Relaxed surfaces of SnMg2 (Fm-3m)

Miller indices refer to the conventional cell with roughly a = 6.8 Å. A slab's termination, or an adsorbate's site, needn't be the most stable one. Unless it was free, the lattice is the bulk crystal's, which may come from another functional.

A (100) slab with H added as an adsorbate (1 H, 12 Mg and 6 Sn atoms), relaxed in RPBE with the first 14 atoms held:
19
Lattice="6.8853 0 0 0 6.8853 0 0 0 24.6479" pbc="T T F"
Mg 0.211 3.631 7.157
Mg 3.229 6.65 7.157
Sn 3.358 3.502 7.328
Sn 0.082 6.779 7.328
Mg 5.163 1.698 9.115
Mg 1.72 1.698 9.313
Mg 5.163 5.14 9.313
Mg 1.72 5.14 9.471
Sn 3.526 0.061 11.075
Sn 6.8 3.335 11.075
Mg 1.72 5.14 12.678
Mg 1.72 1.698 12.836
Mg 5.163 5.14 12.836
Mg 5.163 1.698 13.034
Sn 3.335 3.457 14.698
Sn 0.037 6.755 14.698
Mg 0.192 3.612 15.026
Mg 2.766 6.186 15.776
H 3.637 0.172 16.994

A (100) slab (12 Mg and 6 Sn atoms), relaxed in RPBE with the first 14 atoms held:
18
Lattice="6.8853 0 0 0 6.8853 0 0 0 24.6479" pbc="T T F"
Mg 0.211 3.631 7.157
Mg 3.229 6.65 7.157
Sn 3.358 3.502 7.328
Sn 0.082 6.779 7.328
Mg 5.163 1.698 9.115
Mg 1.72 1.698 9.313
Mg 5.163 5.14 9.313
Mg 1.72 5.14 9.471
Sn 3.526 0.061 11.075
Sn 6.8 3.335 11.075
Mg 1.72 5.14 12.678
Mg 1.72 1.698 12.836
Mg 5.163 5.14 12.836
Mg 5.163 1.698 13.034
Sn 3.352 3.509 14.837
Sn 0.088 6.772 14.837
Mg 0.179 3.6 14.989
Mg 3.261 6.681 14.988
